Relaxed structures from a DFT study of interstitial H near the interface of amorphous Al2O3 on amorphous InGaZn4O7

They can include metastable forms and reference structures, such as a clean host or a free molecule. Learned potentials proposed many of the starting structures, and made any amorphous part.

A periodic cell (Al52Ga11HIn11O155Zn44, charge -1), relaxed in r2SCAN:
274
Lattice="11 0 0 0 11 0 0 0 25.5228" pbc="T T T"
Zn 3.533 4.37 0.045
O 5.477 3.842 0.105
O 8.544 7.733 0.136
Zn 0.537 1.297 0.291
Al 10.633 4.558 0.351
Zn 2.178 7.015 0.442
Zn 5.059 8.609 0.373
Ga 6.591 0.475 0.53
Zn 10.479 7.88 0.493
O 6.978 9.709 0.565
In 7.527 5.77 0.658
O 3.182 8.866 0.76
O 2.959 5.586 1.403
O 5.966 7.171 1.374
Zn 8.583 2.258 1.49
O 3.913 1.869 1.64
O 10.377 1.512 1.842
O 7.702 3.946 2.03
O 6.819 1.344 2.116
O 10.815 4.453 2.127
O 0.866 7.582 2.06
In 7.72 8.41 2.127
In 5.65 3.18 2.292
Zn 4.437 6.491 2.384
O 8.615 6.528 2.478
Zn 1.336 5.643 2.602
Zn 2.361 8.907 2.663
Zn 10.726 10.856 2.84
O 1.669 10.694 2.861
Ga 3.028 0.953 3.027
O 9.529 9.311 2.957
Zn 0.303 2.749 3.181
O 4.839 4.86 3.328
In 8.909 4.79 3.621
Zn 10.528 7.684 3.557
O 3.785 7.897 3.603
O 6.944 9.566 3.648
O 2.143 2.428 3.773
O 4.392 10.961 3.763
Zn 6.314 0.594 3.852
O 5.438 2.471 4.405
Zn 5.228 8.976 4.436
O 1.922 5.463 4.458
Ga 8.644 9.993 4.617
O 10.154 3.329 4.697
In 3.389 3.833 4.724
O 10.285 0.136 4.798
Zn 5.725 5.768 4.827
O 0.958 8.405 4.828
O 9.929 6.332 4.989
Zn 2.61 7.274 5.084
O 7.669 0.434 5.34
O 7.548 5.016 5.262
Zn 0.986 10.33 5.362
O 6.363 7.409 5.548
Zn 4.34 0.637 5.626
In 0.337 4.803 5.771
Zn 9.443 1.608 5.87
Ga 8.14 6.862 5.897
O 8.922 8.663 5.866
O 2.498 0.301 6.136
O 4.671 4.677 6.103
In 6.465 3.261 6.175
O 5.019 9.799 6.203
O 1.899 3.597 6.648
In 10.786 7.962 6.601
O 3.311 7.724 6.821
Zn 6.641 10.815 6.9
O 5.437 1.479 7.047
Zn 1.554 1.683 6.996
O 8.218 2.473 7.133
Zn 5.4 8.153 7.215
Zn 2.983 9.646 7.31
O 0.609 6.192 7.434
O 0.846 9.553 7.393
O 10.744 1.495 7.569
O 8.728 6.838 7.725
Zn 4.705 5.134 7.978
O 6.266 4.039 8.229
Zn 2.384 6.819 8.216
O 6.767 9.615 8.408
Zn 9.729 2.89 8.494
Ga 2.012 3.859 8.511
O 5.619 6.772 8.535
Zn 4.259 1.208 8.553
Zn 0.087 10.854 8.604
Zn 7.019 2.331 8.757
Zn 7.326 5.626 8.822
O 2.612 2.154 8.926
Zn 10.274 5.726 8.911
O 3.894 10.323 8.921
In 8.376 8.499 9.084
O 3.15 5.138 9.154
O 8.824 4.479 9.339
O 0.436 4.015 9.416
O 9.552 10.132 9.674
O 5.712 1.401 9.926
O 2.406 7.734 9.861
Zn 5.725 10.237 10.049
O 8.6 2.043 10.055
O 10.464 7.145 10.237
O 1.188 10.977 10.24
O 7.553 7.104 10.416
Zn 5.552 7.306 10.381
In 2.871 9.628 10.657
Ga 8.592 0.37 10.788
In 2.16 1.714 10.969
Ga 1.104 7.267 11.034
Ga 8.461 3.687 11.071
Zn 3.498 5.131 11.178
O 4.787 8.862 11.249
O 6.643 3.905 11.346
O 7.193 10.389 11.341
Ga 5.455 2.477 11.37
Zn 0.434 4.411 11.353
Zn 10.814 9.981 11.363
O 3.768 3.218 11.633
Zn 9.011 6.958 11.694
O 3.478 0.327 11.823
O 9.632 4.95 11.832
O 4.96 6.152 11.935
O 1.203 8.812 12.036
O 1.725 5.784 12.052
O 9.796 0.403 12.179
O 0.745 2.671 12.167
Zn 6.505 5.324 12.729
O 9.399 8.629 12.671
O 8.48 2.647 12.874
Zn 4.742 7.85 12.955
Zn 7.753 9.588 12.991
O 5.656 1.614 13.118
Ga 10.197 1.97 13.1
Al 4.129 0.551 13.413
O 8.015 6.225 13.612
Zn 0.03 8.587 13.666
Zn 9.687 5.293 13.768
Zn 4.279 3.309 13.877
O 3.026 7.542 13.875
Al 2.014 6.087 13.975
Ga 7.115 2.438 14.076
Zn 1.574 2.696 14.129
O 6.333 8.31 14.11
O 2.712 4.451 14.227
O 0.252 6.678 14.247
O 3.208 1.683 14.302
O 6.178 4.081 14.289
O 4.232 9.999 14.33
O 0.192 1.269 14.432
O 10.555 3.755 14.381
O 7.213 10.619 14.597
O 1.246 9.633 14.827
Al 7.584 7.314 14.947
Al 2.867 8.934 14.923
Al 5.79 9.746 15.234
Al 0.375 0.003 15.543
O 7.79 1.888 15.737
O 9.033 7.831 15.848
Al 8.133 0.184 15.948
Al 5.894 4.768 15.998
O 4.371 5.713 15.983
O 1.869 6.03 16.03
O 9.72 10.431 15.953
O 4.576 3.264 16.095
Al 10.758 3.781 16.094
Al 2.998 4.424 16.105
Al 0.225 6.706 16.064
O 6.867 6.364 16.238
O 1.496 3.266 16.253
O 5.301 0.159 16.552
O 10.107 5.43 16.586
O 3.191 8.431 16.578
O 6.352 8.912 16.701
O 7.386 4.148 16.941
Al 9.738 8.967 16.949
Al 4.804 1.796 17.023
O 0.919 0.514 17.062
O 0.341 8.204 17.063
O 9.855 2.846 17.217
Al 3.474 6.508 17.343
Al 1.611 1.995 17.504
Al 7.945 2.532 17.485
Al 8.487 5.426 17.461
O 7.726 0.03 17.702
Al 6.393 7.48 17.78
Al 1.935 8.674 17.819
O 3.283 1.547 17.923
O 3.112 4.71 17.91
Al 6.065 10.281 17.971
O 6.124 2.346 18.136
O 4.987 6.594 18.413
O 7.744 6.62 18.571
O 2.401 7.193 18.605
O 9.466 9.427 18.648
O 1.091 2.944 18.906
O 2.259 10.04 18.851
O 9.14 4.584 19.033
O 8.759 1.905 19.073
Al 10.167 3.082 19.055
O 5.939 8.862 19.07
Al 8.927 0.14 19.202
Al 3.335 0.386 19.267
O 5.104 0.215 19.388
Al 2.482 4.187 19.428
Al 5.67 3.126 19.617
O 6.411 4.686 20.008
Al 5.166 5.941 20.039
Al 9.994 8.5 20.04
O 3.929 3.032 20.105
O 1.124 5.285 20.054
Al 8.177 5.626 20.103
O 0.721 8.415 20.124
O 10.657 0.243 20.233
Al 2.005 6.969 20.312
O 9.342 6.981 20.441
Al 1.174 10.147 20.404
O 7.766 10.767 20.53
O 3.556 5.548 20.613
Al 5.013 8.632 20.554
O 2.395 0.454 20.782
Al 6.134 0.311 20.91
O 10.502 3.02 20.895
O 6.181 2.129 21.018
O 3.288 8.327 20.964
O 5.837 7.147 21.161
Al 0.548 4.336 21.386
Al 10.732 1.422 21.631
H 6.775 2.59 21.639
O 9.527 9.166 21.63
O 5.289 9.952 21.66
Al 3.826 2.762 21.893
O 2.201 3.701 22.001
O 8.38 5.505 21.976
O 1.824 6.632 22.119
Al 9.025 7.269 22.168
Al 8.421 10.46 22.191
O 0.935 10.06 22.353
O 9.234 1.112 22.504
Al 3.283 5.391 22.504
Al 2.322 0.313 22.589
O 3.962 1.172 22.648
O 4.682 4.09 22.746
Al 2.953 8.082 22.743
O 6.818 0.353 22.899
O 1.041 1.637 22.889
O 10.8 4.732 22.947
O 7.629 7.915 22.979
O 4.202 6.847 23.142
Al 5.973 7.202 23.06
O 10.434 7.46 23.24
O 7.502 3.293 23.274
Al 8.935 4.535 23.302
Al 10.602 9.281 23.377
Al 5.056 10.528 23.378
O 3.252 9.845 23.454
Al 7.934 1.592 23.599
Al 0.82 6.347 23.669
Al 1.559 3.274 23.794
O 8.93 9.945 23.868
Al 5.992 4.179 23.963
O 2.243 5.071 24.033
O 6.533 5.828 24.132
O 5.752 8.857 24.072
O 1.932 7.849 24.219
O 3.023 2.74 24.647
Al 7.685 8.865 24.551
O 5.032 0.424 25.019
Al 2.091 9.565 25.004
O 0.379 3.133 25.141
O 9.036 4.67 25.069
O 0.27 9.505 25.075
O 7.986 1.444 25.301
O 2.147 0.345 25.351
O 0.3 6.118 25.404
Al 3.597 1.363 25.511

A periodic cell (Al52Ga11HIn11O155Zn44, charge -1), relaxed in r2SCAN:
274
Lattice="11 0 0 0 11 0 0 0 25.5228" pbc="T T T"
Zn 3.46 4.41 0.104
Zn 0.58 1.365 0.231
O 5.452 4.013 0.211
O 8.592 7.73 0.19
Al 10.633 4.58 0.31
Zn 5.113 8.608 0.323
Ga 6.648 0.44 0.521
Zn 2.179 7.014 0.464
O 6.98 9.662 0.537
Zn 10.502 7.911 0.601
In 7.504 5.687 0.8
O 3.27 8.893 0.803
O 5.971 7.13 1.321
Zn 8.621 2.231 1.487
O 2.944 5.614 1.471
O 3.958 1.859 1.647
O 10.445 1.521 1.812
O 6.84 1.315 2.11
O 7.721 3.875 2.115
O 10.839 4.444 2.091
O 0.899 7.597 2.101
In 7.739 8.396 2.125
In 5.659 3.148 2.339
Zn 4.466 6.486 2.394
Zn 1.316 5.645 2.633
O 8.534 6.494 2.552
Zn 2.43 8.909 2.684
Zn 10.762 10.852 2.795
O 9.568 9.296 2.934
O 1.704 10.68 2.913
Ga 3.063 0.949 3.033
Zn 0.339 2.756 3.164
O 4.874 4.859 3.349
Zn 10.577 7.71 3.618
O 3.83 7.883 3.628
O 6.98 9.556 3.643
In 8.933 4.764 3.67
Zn 6.344 0.568 3.845
O 2.179 2.436 3.76
O 4.424 10.948 3.762
O 5.441 2.449 4.434
O 1.937 5.469 4.478
Zn 5.267 8.971 4.455
Ga 8.684 9.997 4.603
O 10.2 3.321 4.701
In 3.401 3.842 4.737
O 10.311 0.141 4.767
Zn 5.753 5.775 4.847
O 0.996 8.407 4.867
O 9.956 6.322 4.99
Zn 2.643 7.269 5.103
O 7.698 0.426 5.335
O 7.57 5.014 5.301
Zn 1.03 10.35 5.321
Zn 4.379 0.655 5.622
O 6.394 7.417 5.563
In 0.358 4.81 5.792
O 8.97 8.66 5.841
Zn 9.468 1.604 5.865
Ga 8.173 6.87 5.903
O 2.531 0.319 6.124
O 4.689 4.681 6.113
In 6.481 3.264 6.188
O 5.043 9.81 6.207
In 10.817 7.99 6.64
O 1.923 3.599 6.651
O 3.341 7.734 6.835
Zn 6.671 10.815 6.9
Zn 1.572 1.683 6.993
O 5.471 1.478 7.067
O 8.236 2.466 7.13
Zn 5.429 8.166 7.231
Zn 3.005 9.66 7.298
O 0.633 6.206 7.447
O 0.879 9.587 7.398
O 10.76 1.507 7.561
O 8.755 6.86 7.733
Zn 4.72 5.13 7.988
O 6.281 4.036 8.241
Zn 2.411 6.828 8.226
O 6.783 9.605 8.404
Zn 9.735 2.899 8.488
Ga 2.022 3.862 8.513
O 5.631 6.77 8.54
Zn 4.269 1.212 8.553
Zn 0.097 10.872 8.605
Zn 7.024 2.319 8.754
Zn 7.335 5.633 8.824
O 2.624 2.158 8.928
Zn 10.283 5.735 8.91
O 3.906 10.327 8.919
In 8.392 8.506 9.112
O 3.16 5.141 9.157
O 8.832 4.487 9.336
O 0.442 4.021 9.41
O 9.566 10.148 9.674
O 5.716 1.4 9.933
O 2.408 7.739 9.871
O 8.603 2.05 10.05
Zn 5.729 10.239 10.041
O 10.463 7.157 10.236
O 1.193 10.989 10.242
O 7.554 7.104 10.423
Zn 5.556 7.31 10.384
In 2.874 9.639 10.65
Ga 8.596 0.379 10.788
In 2.161 1.725 10.969
Ga 1.101 7.28 11.039
Ga 8.454 3.695 11.066
Zn 3.492 5.138 11.176
O 4.787 8.869 11.244
O 6.635 3.912 11.341
Zn 0.43 4.42 11.347
O 7.207 10.37 11.32
Ga 5.45 2.482 11.368
Zn 10.823 10.007 11.372
O 3.766 3.227 11.641
Zn 9.011 6.954 11.697
O 3.477 0.337 11.816
O 9.628 4.957 11.828
O 4.949 6.158 11.932
O 1.202 8.824 12.041
O 1.721 5.79 12.051
O 9.789 0.418 12.185
O 0.746 2.684 12.159
Zn 6.487 5.322 12.727
O 9.394 8.625 12.666
O 8.465 2.656 12.861
Zn 4.717 7.856 12.945
Zn 7.75 9.582 12.982
O 5.656 1.607 13.105
Ga 10.192 1.995 13.1
Al 4.127 0.555 13.406
O 7.995 6.212 13.614
Zn 0.019 8.594 13.665
Zn 9.677 5.297 13.766
Zn 4.257 3.323 13.875
O 3.013 7.54 13.88
Al 2.006 6.087 13.972
Ga 7.097 2.448 14.061
Zn 1.578 2.697 14.131
O 6.303 8.294 14.101
O 2.698 4.458 14.247
O 0.245 6.677 14.235
O 3.215 1.686 14.305
O 6.138 4.08 14.291
O 4.211 9.993 14.306
O 0.209 1.268 14.403
O 10.536 3.737 14.352
O 7.199 10.598 14.58
O 1.227 9.635 14.834
Al 7.547 7.305 14.936
Al 2.848 8.939 14.92
Al 5.765 9.742 15.213
Al 0.361 0.017 15.534
O 7.772 1.888 15.71
O 8.983 7.847 15.821
Al 8.118 0.188 15.919
O 9.706 10.437 15.913
Al 5.85 4.743 16.012
O 4.35 5.713 16.032
O 1.851 6.037 16.044
Al 0.208 6.693 16.047
O 4.535 3.265 16.124
Al 10.727 3.767 16.068
Al 2.967 4.429 16.148
O 1.469 3.277 16.254
O 6.878 6.338 16.255
O 5.285 0.148 16.505
O 10.058 5.426 16.504
O 3.155 8.451 16.58
O 6.289 8.892 16.684
O 7.334 4.125 16.936
Al 9.706 8.977 16.907
Al 4.757 1.764 17.007
O 0.292 8.183 17.049
O 0.864 0.545 17.058
O 9.827 2.836 17.184
Al 8.431 5.446 17.366
Al 3.433 6.512 17.38
Al 1.565 2.018 17.519
Al 7.924 2.521 17.471
O 7.718 0.017 17.669
Al 6.383 7.499 17.797
Al 1.88 8.672 17.794
O 3.233 1.521 17.913
Al 6.05 10.264 17.935
O 3.048 4.728 17.967
O 6.09 2.279 18.119
O 4.948 6.665 18.432
O 7.8 6.683 18.544
O 2.36 7.229 18.625
O 9.437 9.402 18.614
O 2.108 10.03 18.844
O 1.029 2.966 18.91
O 9.117 4.61 18.928
O 8.742 1.923 19.046
Al 10.138 3.111 19.047
O 6.038 8.86 19.086
Al 8.925 0.157 19.19
Al 3.25 0.323 19.231
O 5.014 0.111 19.293
Al 2.383 4.211 19.516
Al 5.582 3.075 19.576
O 6.293 4.672 19.842
Al 9.89 8.361 19.945
Al 8.125 5.599 19.992
Al 5.078 5.929 20.024
O 3.821 3.065 20.122
O 1.012 5.38 20.057
O 0.619 8.391 20.188
O 10.628 0.302 20.253
Al 1.963 6.995 20.337
Al 1.073 10.143 20.438
Al 5.049 8.631 20.542
O 7.73 10.9 20.494
O 3.477 5.564 20.627
O 9.299 6.831 20.642
O 2.404 0.37 20.794
Al 6.072 0.352 20.782
O 10.441 3.107 20.909
O 5.902 2.094 21.037
O 3.325 8.314 20.979
O 5.854 7.109 21.145
Al 0.314 4.546 21.439
O 9.332 9.183 21.422
Al 10.734 1.519 21.636
H 7.397 4.15 21.594
O 5.336 9.975 21.622
O 8.06 4.852 21.659
Al 4.314 2.578 21.799
O 1.923 3.918 22.037
Al 8.416 10.55 22.138
O 1.81 6.7 22.166
Al 9.224 7.591 22.228
O 0.887 10.122 22.413
O 9.258 1.142 22.537
Al 3.175 5.324 22.498
Al 2.342 0.317 22.589
O 3.984 1.123 22.724
O 4.617 4.041 22.776
Al 3.011 8.048 22.777
O 1.09 1.652 22.871
O 10.406 5.182 22.871
O 6.862 0.313 22.966
Al 6.014 7.109 23.015
O 7.752 7.651 23.069
O 4.237 6.757 23.162
O 10.559 7.737 23.311
Al 5.112 10.543 23.344
Al 8.542 4.774 23.437
O 7.387 3.259 23.487
O 3.299 9.819 23.458
Al 7.928 1.608 23.615
Al 10.711 9.471 23.611
Al 1.643 3.26 23.739
Al 0.776 6.436 23.693
O 8.955 9.885 23.795
O 6.744 5.652 23.943
Al 5.892 4.11 24.032
O 5.846 8.781 23.996
O 2.199 5.11 24.096
O 1.982 7.89 24.285
Al 7.729 8.796 24.546
O 3.059 2.773 24.701
O 5.078 0.407 25.028
O 0.363 3.183 25.017
Al 2.19 9.589 25.056
O 8.983 4.691 25.171
O 2.202 0.376 25.338
O 8.082 1.359 25.319
O 0.351 9.604 25.26
O 0.265 6.174 25.419
Al 3.654 1.369 25.509

A periodic cell (Al52Ga11HIn11O155Zn44, charge -2, net moment 1 μB), relaxed in r2SCAN:
274
Lattice="11 0 0 0 11 0 0 0 25.5228" pbc="T T T"
Al 3.605 1.342 0.03
Zn 3.536 4.381 0.066
Zn 0.542 1.323 0.24
O 5.48 3.868 0.157
O 8.549 7.743 0.162
Al 10.662 4.563 0.348
Zn 2.195 6.984 0.426
Zn 5.065 8.617 0.394
Ga 6.62 0.482 0.522
Zn 10.488 7.882 0.487
O 6.989 9.712 0.582
In 7.538 5.787 0.684
O 3.182 8.848 0.786
O 2.971 5.593 1.44
O 5.98 7.189 1.419
Zn 8.598 2.276 1.451
O 3.936 1.847 1.684
O 10.4 1.521 1.826
O 7.719 3.952 2.048
O 6.848 1.347 2.12
O 10.841 4.449 2.126
O 0.867 7.582 2.078
In 7.733 8.425 2.14
In 5.665 3.175 2.299
Zn 4.451 6.492 2.405
O 8.637 6.545 2.516
Zn 1.342 5.655 2.615
Zn 2.36 8.885 2.665
Zn 10.723 10.874 2.826
O 9.542 9.322 2.974
O 1.674 10.671 2.995
Ga 3.046 0.941 3.061
Zn 0.319 2.753 3.176
O 4.855 4.854 3.348
In 8.922 4.789 3.633
Zn 10.521 7.675 3.557
O 3.796 7.895 3.627
O 6.962 9.568 3.675
Zn 6.341 0.591 3.849
O 2.152 2.422 3.793
O 4.419 10.951 3.785
O 5.451 2.462 4.425
Zn 5.235 8.985 4.449
O 1.928 5.461 4.474
Ga 8.668 10 4.637
O 10.168 3.33 4.699
In 3.397 3.835 4.732
O 10.302 0.145 4.804
Zn 5.738 5.77 4.841
O 0.968 8.396 4.833
O 9.933 6.335 5.01
Zn 2.62 7.269 5.099
O 7.557 5.011 5.273
Zn 1.054 10.345 5.264
O 7.686 0.438 5.358
Zn 4.371 0.649 5.641
O 6.379 7.407 5.566
In 0.341 4.808 5.789
Zn 9.458 1.611 5.881
Ga 8.158 6.862 5.911
O 8.935 8.671 5.894
O 2.522 0.312 6.134
O 4.679 4.676 6.115
In 6.477 3.263 6.185
O 5.031 9.8 6.222
In 10.815 7.993 6.604
O 1.905 3.598 6.66
O 3.321 7.724 6.835
Zn 6.658 10.808 6.912
Zn 1.554 1.679 6.989
O 5.461 1.479 7.076
O 8.232 2.48 7.145
Zn 5.403 8.149 7.227
Zn 2.983 9.654 7.315
O 0.612 6.21 7.446
O 0.88 9.568 7.405
O 10.751 1.502 7.582
O 8.717 6.825 7.743
Zn 4.706 5.129 7.991
O 6.27 4.038 8.244
Zn 2.389 6.82 8.23
O 6.776 9.616 8.426
Zn 9.733 2.899 8.507
Ga 2.014 3.854 8.522
Zn 4.263 1.207 8.568
O 5.615 6.77 8.551
Zn 0.099 10.857 8.607
Zn 7.018 2.325 8.764
Zn 7.326 5.626 8.832
O 2.614 2.148 8.935
Zn 10.273 5.733 8.913
O 3.899 10.322 8.932
In 8.384 8.495 9.09
O 3.152 5.134 9.167
O 0.436 4.02 9.424
O 8.825 4.482 9.359
O 9.556 10.135 9.676
O 5.713 1.401 9.945
O 2.412 7.728 9.879
O 8.598 2.045 10.067
Zn 5.728 10.235 10.062
O 10.466 7.142 10.253
O 1.191 10.978 10.252
O 7.554 7.109 10.43
Zn 5.555 7.303 10.398
In 2.872 9.627 10.666
Ga 8.592 0.367 10.793
In 2.164 1.715 10.982
Ga 8.457 3.688 11.085
Ga 1.108 7.263 11.051
Zn 3.496 5.127 11.198
O 4.788 8.861 11.261
Ga 5.452 2.476 11.389
O 6.64 3.903 11.369
Zn 0.428 4.415 11.362
Zn 10.812 9.977 11.366
O 7.194 10.39 11.355
O 3.763 3.212 11.632
Zn 9.009 6.958 11.708
O 3.481 0.325 11.835
O 9.626 4.949 11.85
O 4.96 6.15 11.951
O 1.205 8.814 12.043
O 1.723 5.78 12.07
O 9.798 0.405 12.179
O 0.739 2.673 12.171
O 9.402 8.636 12.669
Zn 6.5 5.319 12.755
O 8.48 2.648 12.899
Zn 4.738 7.851 12.969
Zn 7.751 9.583 13.005
O 5.656 1.613 13.139
Ga 10.196 1.966 13.103
Al 4.126 0.552 13.427
O 8.01 6.23 13.629
Zn 0.028 8.595 13.673
Zn 9.681 5.297 13.786
Zn 4.292 3.3 13.93
O 3.021 7.543 13.886
Al 2.013 6.084 14.003
Ga 7.118 2.43 14.105
Zn 1.571 2.706 14.137
O 6.332 8.319 14.11
O 2.726 4.448 14.238
O 0.24 6.69 14.249
O 3.201 1.687 14.305
O 6.181 4.076 14.317
O 4.228 10.001 14.342
O 0.19 1.27 14.433
O 10.571 3.771 14.395
O 7.222 10.617 14.613
O 1.243 9.639 14.83
Al 2.862 8.935 14.937
Al 7.567 7.315 14.968
Al 5.788 9.756 15.247
Al 0.371 0.007 15.55
O 7.792 1.884 15.768
O 9.011 7.846 15.861
Al 8.128 0.177 15.978
Al 5.893 4.768 16.031
O 4.359 5.704 16.003
O 1.852 6.024 16.014
O 9.722 10.434 15.969
O 4.595 3.255 16.141
Al 10.775 3.796 16.109
Al 2.994 4.422 16.129
Al 0.218 6.715 16.065
O 6.837 6.366 16.244
O 1.506 3.262 16.256
O 5.329 0.167 16.551
O 10.112 5.44 16.602
O 3.179 8.433 16.589
O 6.312 8.889 16.706
O 7.394 4.153 16.961
Al 9.728 8.97 16.969
O 0.922 0.528 17.058
Al 4.839 1.791 17.084
O 0.332 8.204 17.066
O 9.858 2.875 17.225
Al 3.48 6.493 17.382
Al 1.628 1.997 17.513
Al 7.964 2.544 17.509
Al 8.519 5.398 17.512
O 7.728 10.98 17.721
Al 6.4 7.457 17.799
Al 1.921 8.664 17.829
O 3.291 1.531 17.933
O 3.074 4.721 17.924
Al 6.061 10.241 17.977
O 6.167 2.329 18.2
O 4.992 6.573 18.432
O 7.758 6.6 18.583
O 2.399 7.196 18.619
O 9.477 9.415 18.673
O 2.211 10.038 18.849
O 1.095 2.935 18.907
O 8.802 1.88 19.056
Al 10.202 3.074 19.077
O 9.152 4.567 19.068
O 5.985 8.821 19.09
Al 8.929 0.12 19.232
O 5.076 0.125 19.333
Al 3.319 0.351 19.26
Al 2.498 4.181 19.473
Al 5.716 3.085 19.713
O 6.42 4.686 20.03
O 3.916 3.091 20.091
O 1.118 5.285 20.058
Al 8.169 5.602 20.148
Al 5.166 5.929 20.067
Al 9.995 8.482 20.065
O 0.721 8.403 20.152
O 10.663 0.24 20.262
Al 2.014 6.952 20.331
Al 1.17 10.136 20.433
O 9.344 6.963 20.466
O 3.547 5.569 20.626
Al 5.029 8.632 20.571
O 7.744 10.813 20.553
O 2.434 0.414 20.802
Al 6.091 0.335 20.88
O 10.541 3.013 20.914
H 8.111 3.025 21.006
O 3.297 8.323 20.976
O 5.861 2.056 21.144
O 5.839 7.143 21.185
Al 0.56 4.354 21.419
O 9.492 9.171 21.631
Al 10.732 1.42 21.667
O 5.284 9.968 21.665
Al 4.213 2.624 21.845
O 2.179 3.744 22.032
O 8.337 5.542 22.023
O 1.816 6.628 22.136
Al 9.01 7.285 22.188
Al 8.393 10.475 22.226
O 0.925 10.061 22.369
O 9.224 1.12 22.527
Al 3.268 5.322 22.511
Al 2.329 0.308 22.605
O 3.941 1.136 22.773
O 4.696 4.076 22.797
Al 2.96 8.053 22.756
O 1.05 1.615 22.92
O 10.759 4.798 22.945
O 6.823 0.315 22.976
O 7.614 7.932 23.002
Al 5.96 7.203 23.088
O 4.196 6.811 23.151
Al 8.923 4.572 23.342
O 10.425 7.48 23.261
O 7.522 3.363 23.413
Al 10.601 9.29 23.396
Al 5.051 10.541 23.395
O 3.243 9.822 23.477
Al 7.884 1.646 23.564
Al 0.808 6.345 23.669
Al 1.626 3.253 23.776
O 8.948 9.935 23.889
Al 6.006 4.204 24.007
O 2.251 5.073 24.075
O 5.734 8.851 24.096
O 6.519 5.864 24.198
O 1.93 7.842 24.233
Al 7.686 8.874 24.566
O 3.015 2.734 24.741
Al 2.102 9.553 25.017
O 5.032 0.397 25.073
O 0.379 3.147 25.099
O 9.058 4.723 25.114
O 0.28 9.507 25.095
O 7.997 1.449 25.282
O 2.155 0.322 25.428
O 0.317 6.132 25.421
